Relaxed surfaces of Rh3O4F (Cm)

Miller indices refer to the conventional cell with roughly a = 9.6 Å, b = 3.0 Å, c = 7.0 Å, beta = 119.5°. A slab's termination, or an adsorbate's site, needn't be the most stable one. Unless it was free, the lattice is the bulk crystal's, which may come from another functional.

A (40-1) slab (5 F, 20 O and 15 Rh atoms), relaxed in r2SCAN with the first 15 atoms held:
40
Lattice="3.0165 0 0 1.5083 12.9893 0 0 0 26.5433" pbc="T T F"
Rh 1.508 5.856 10.827
Rh 3.017 3.139 10.858
O 1.508 7.725 11.76
F 3.017 4.902 12.029
O 1.508 2.332 12.066
O 3.017 9.91 12.342
O 1.508 12.53 12.273
Rh 3.017 1.336 13.125
Rh 1.508 8.984 13.307
Rh 3.017 11.701 13.275
O 1.508 0.581 14.208
O 3.017 8.177 14.515
F 1.508 10.747 14.477
O 1.508 5.386 14.721
O 3.017 2.765 14.79
O 3.017 3.187 7.042
O 1.508 0.661 7.562
Rh 1.508 2.583 8.021
O 1.508 11.198 8.109
Rh 3.017 10.091 8.501
Rh 3.017 0.049 8.712
O 3.017 1.974 9.291
O 1.508 8.87 9.275
O 3.017 6.625 9.81
O 1.508 4.067 9.912
F 3.017 12.554 9.982
Rh 3.017 8.413 10.598
Rh 1.508 7.172 15.568
Rh 3.017 4.555 15.718
Rh 1.508 1.85 15.767
O 3.017 6.425 16.662
O 3.017 1.087 16.977
F 1.508 3.618 16.952
O 3.017 11.22 17.167
O 1.508 8.584 17.298
Rh 1.508 0.004 17.987
Rh 3.017 7.68 18.197
Rh 1.508 10.412 18.163
O 1.508 12.227 19.028
F 3.017 9.446 19.384
